Relaxed structures from a DFT study of these cases:
- bulk polar (Pca21) Hf0.5Zr0.5O2; ordered alloy, stress-free
- bulk CsCl-type RuAl; stress-free
- a shorted capacitor of polar (Pca21) Hf0.5Zr0.5O2 (001) between RuAl(110) electrodes; 8 cation planes thick, ordered alloy, CsCl-type RuAl strained to fit the film, abrupt single-domain model

They can include metastable forms, forms that only their symmetry keeps from distorting, and reference structures, such as a clean host or a free molecule. Many lattices were held, and may come from another functional. Learned potentials proposed many of the starting structures, and made any amorphous part.

A periodic stack of film and electrode (30 Al, 24 Hf, 96 O, 30 Ru and 24 Zr atoms), relaxed in r2SCAN+rVV10 with its third lattice vector free:
204
Lattice="5.2453 0 0 0.0046 15.1053 0 -2.1711 1.6807 30.9418" pbc="T T T"
Zr 2.509 7.701 0.005
Zr 2.469 12.635 0.003
Hf 5.014 15.038 0.116
O 0.773 1.613 0.711
O 3.514 6.054 0.707
O 0.823 6.663 0.677
O 3.406 10.999 0.657
O 0.753 11.66 0.719
O 3.372 0.978 0.765
O 4.081 3.577 1.178
O 1.442 4.047 1.156
O 4.062 8.663 1.224
O 1.379 14.062 1.158
O 1.402 9.036 1.276
O 4.019 13.612 1.277
Hf 0.201 2.624 2.47
Zr 2.854 4.995 2.459
Hf 0.206 7.65 2.494
Zr 2.821 10.004 2.525
Hf 0.188 12.674 2.519
Zr 2.786 15.046 2.525
O 4.576 0.932 3.207
O 1.933 1.638 3.222
O 4.596 5.97 3.235
O 1.961 6.678 3.191
O 4.586 10.993 3.228
O 1.966 11.722 3.184
O 3.883 3.604 3.735
O 1.245 3.997 3.733
O 1.228 14.059 3.739
O 3.888 8.624 3.759
O 1.241 9.017 3.777
O 3.876 13.678 3.774
Zr 2.481 2.631 5.027
Hf -0.136 4.948 5.023
Zr 2.483 7.636 5.043
Hf -0.141 9.974 5.044
Zr 2.489 12.677 5.041
Hf -0.142 15.037 5.029
O 3.343 0.908 5.707
O 3.351 5.924 5.724
O 0.719 6.644 5.747
O 3.335 10.95 5.703
O 0.705 11.691 5.714
O 0.722 1.621 5.756
O 4.059 3.583 6.296
O 1.414 3.99 6.298
O 4.053 8.606 6.299
O 1.408 9.013 6.301
O 4.059 13.662 6.288
O 1.415 14.059 6.267
Hf 0.195 12.687 7.543
Hf 0.203 2.633 7.565
Zr 2.825 4.968 7.574
Hf 0.198 7.649 7.568
Zr 2.819 9.989 7.568
Zr 2.813 15.047 7.552
O 1.963 6.682 8.243
O 4.596 10.974 8.233
O 1.974 11.73 8.19
O 4.585 0.934 8.252
O 1.949 1.65 8.277
O 4.59 5.948 8.279
O 3.892 3.59 8.847
O 3.893 8.612 8.828
O 1.248 9.024 8.829
O 3.89 13.671 8.802
O 1.246 14.066 8.781
O 1.246 3.998 8.854
Zr 2.476 2.64 10.12
Hf -0.152 4.956 10.115
Zr 2.471 7.649 10.107
Hf -0.157 9.976 10.084
Zr 2.491 12.669 10.059
Hf -0.122 15.032 10.055
O 3.361 0.919 10.747
O 3.312 10.93 10.706
O 0.676 11.721 10.688
O 3.323 5.911 10.778
O 0.692 6.671 10.776
O 0.73 1.608 10.862
O 4.064 13.682 11.317
O 1.423 14.061 11.276
O 4.053 3.581 11.408
O 1.401 4.005 11.41
O 4.027 8.602 11.362
O 1.387 9.033 11.36
Hf 0.192 12.659 12.537
Zr 2.792 15.069 12.547
Hf 0.192 7.672 12.621
Zr 2.827 9.989 12.63
Hf 0.228 2.645 12.666
Zr 2.834 4.991 12.664
O 2.007 11.784 13.091
O 1.977 6.728 13.242
O -0.624 10.929 13.179
O 2.001 1.69 13.328
O -0.619 5.921 13.305
O -0.7 0.975 13.394
O 3.868 13.685 13.826
O 1.235 14.093 13.753
O 3.92 8.587 13.906
O 1.238 9.053 13.903
O 3.942 3.58 13.973
O 1.289 4.019 13.999
Zr 2.446 12.645 15.02
Hf -0.159 14.931 15.058
Zr 2.501 2.707 15.218
Hf -0.212 4.997 15.217
Zr 2.436 7.691 15.15
Hf -0.197 9.986 15.169
O 3.167 10.826 15.475
O 0.562 11.816 15.462
O 3.268 5.936 15.72
O 1.011 1.407 15.773
O 0.691 6.675 15.805
O 1.35 14.004 16.197
O 3.77 1.154 16.263
O 3.948 13.688 16.374
O 3.885 8.566 16.472
O 1.302 9.063 16.454
O 3.916 3.688 16.587
O 1.237 3.91 16.561
Hf 0.026 2.337 17.356
Zr 2.788 10.161 17.547
Hf 0.194 12.652 17.463
Hf 0.107 7.702 17.602
O -0.468 10.706 17.645
Zr 2.591 14.999 17.575
O 2.13 12.063 17.718
Zr 2.641 5.064 17.794
O 1.881 1.772 18.273
O -0.614 5.805 18.255
O 1.921 6.969 18.293
O 0.616 14.499 18.463
Ru 0.333 9.606 19.728
Al 2.984 1.91 19.817
Al -0.342 4.612 19.842
Ru -1.283 14.602 19.766
Ru 0.299 2.187 19.922
Ru 3.843 7.025 19.897
Ru 2.142 11.941 19.879
Al 1.294 7.164 20.092
Al 1.367 14.393 20.126
Ru 2.261 4.451 20.169
Al -0.523 12.06 20.244
Al 2.991 9.548 20.258
Ru -1.388 3.288 21.914
Ru 2.143 15.848 21.939
Ru 0.389 5.805 21.953
Al -0.503 8.309 21.999
Al 1.197 10.776 22.024
Al 3.045 13.361 22.007
Al -0.49 15.864 21.978
Al 1.184 3.231 22.119
Al 3.033 5.888 22.116
Ru 2.107 8.313 22.097
Ru 0.421 13.316 22.131
Ru -1.415 10.841 22.183
Al 3.006 2.024 24.017
Al -0.504 4.537 24.044
Ru 0.378 1.976 24.088
Ru 2.114 4.533 24.078
Al 1.245 7.049 24.12
Ru -1.351 7.056 24.137
Ru 0.336 9.562 24.113
Ru 2.14 12.064 24.11
Ru -1.326 14.617 24.087
Al 1.307 14.607 24.113
Al 2.958 9.514 24.211
Al -0.488 12.094 24.216
Ru -1.355 3.264 26.091
Al 2.991 5.749 26.133
Al 1.237 10.803 26.117
Ru 2.186 15.868 26.144
Al 1.261 3.268 26.154
Ru 0.39 5.783 26.177
Al -0.523 8.313 26.208
Al 3.048 13.345 26.168
Ru 0.43 13.358 26.219
Al -0.435 15.865 26.153
Ru 2.068 8.269 26.263
Ru -1.416 10.8 26.26
Al 2.93 2.166 28.024
Al -0.435 4.4 28.035
Ru -1.508 6.978 28.226
Ru 0.354 9.66 28.247
Ru 1.976 12.122 28.217
Ru -1.114 14.557 28.243
Al 1.523 14.637 28.217
Ru 0.386 1.945 28.278
Ru 2.152 4.605 28.287
Al 1.079 7.09 28.308
Al 3.049 9.386 28.262
Al -0.668 12.111 28.277
O -1.357 16.477 29.365
O -1.256 5.154 29.537
O 2.038 10.253 29.54
O 1.263 5.898 29.746
O -0.607 10.962 29.748
O 1.39 15.728 29.76
Zr 0.35 4.326 30.888
Hf 2.99 6.658 30.861
Hf 2.973 11.66 30.927
